Relaxed surfaces of CaInSi (P3m1)

Miller indices refer to the conventional cell with roughly a = 4.5 Å, c = 4.3 Å. A slab's termination, or an adsorbate's site, needn't be the most stable one. Unless it was free, the lattice is the bulk crystal's, which may come from another functional.

A (01-11) slab (5 Ca, 5 In and 5 Si atoms), relaxed in r2SCAN with the first 5 atoms held:
15
Lattice="4.3656 0 0 -2.1828 5.9309 0 0 0 28.0664" pbc="T T F"
In 0 3.865 11.818
Si 0 1.746 13.336
Ca 2.183 4.65 14.102
In 2.183 1.455 14.731
Si 0 5.267 16.249
In 0 1.142 8.155
Ca 0 4.642 8.171
Si 2.183 2.607 8.705
Si 2.183 4.454 10.397
Ca 2.183 1.039 11.258
Ca 0 2.275 16.997
In 2.183 4.944 17.648
Si 2.183 2.936 19.42
Ca 0 5.171 20.005
In 0 1.627 20.27

A (0001) slab (3 Ca, 3 In and 3 Si atoms), relaxed in r2SCAN with the first 3 atoms held:
9
Lattice="4.3656 0 0 -2.1828 3.7807 0 0 0 26.6678" pbc="T T F"
Ca 0 0 12.08
Si 2.183 1.26 13.924
In 0 2.52 14.588
Ca 0 0 7.445
Si 2.183 1.26 8.913
In 0 2.52 9.938
Ca 0 0 16.702
Si 2.183 1.26 18.568
In 0 2.52 19.103

A (10-11) slab (5 Ca, 5 In and 5 Si atoms), relaxed in r2SCAN with the first 3 atoms held:
15
Lattice="4.3656 0 0 2.1828 5.9309 0 0 0 27.2192" pbc="T T F"
In 4.366 2.258 13.336
Ca 2.183 4.65 13.679
Si 2.183 0.943 13.883
In 2.183 1.413 7.306
Ca 4.366 3.775 7.871
Si 4.366 0.172 8.208
In 2.183 4.651 10.388
Ca 2.183 1.118 10.706
Si 4.366 3.398 11.025
In 4.366 5.461 16.037
Ca 4.366 2.089 16.573
Si 2.183 4.519 17.025
In 2.183 3.015 19.198
Ca 4.366 5.583 19.394
Si 4.366 1.749 19.675

A (01-12) slab (8 Ca, 8 In and 8 Si atoms), relaxed in r2SCAN with the first 9 atoms held:
24
Lattice="4.3656 0 0 0 8.8349 0 0 0 30.2033" pbc="T T F"
In 2.183 4.752 12.916
Ca 2.183 7.975 13.376
Si 2.183 2.251 13.651
In 0 1.516 14.871
Ca 0 4.739 15.332
Si 0 7.85 15.606
In 2.183 7.115 16.827
Ca 2.183 1.504 17.287
Si 2.183 4.614 17.562
Ca 0 0.41 7.925
In 2.183 2.539 8.31
Si 0 3.854 9.001
Ca 2.183 5.77 9.361
Si 2.183 8.784 9.884
In 0 7.685 11.04
Si 0 5.014 11.274
Ca 0 2.009 11.462
In 0 3.914 18.803
Ca 0 7.135 19.203
Si 0 1.476 19.7
In 2.183 0.409 20.668
Ca 2.183 3.671 21.188
Si 2.183 6.822 21.418
In 0 5.639 22.251
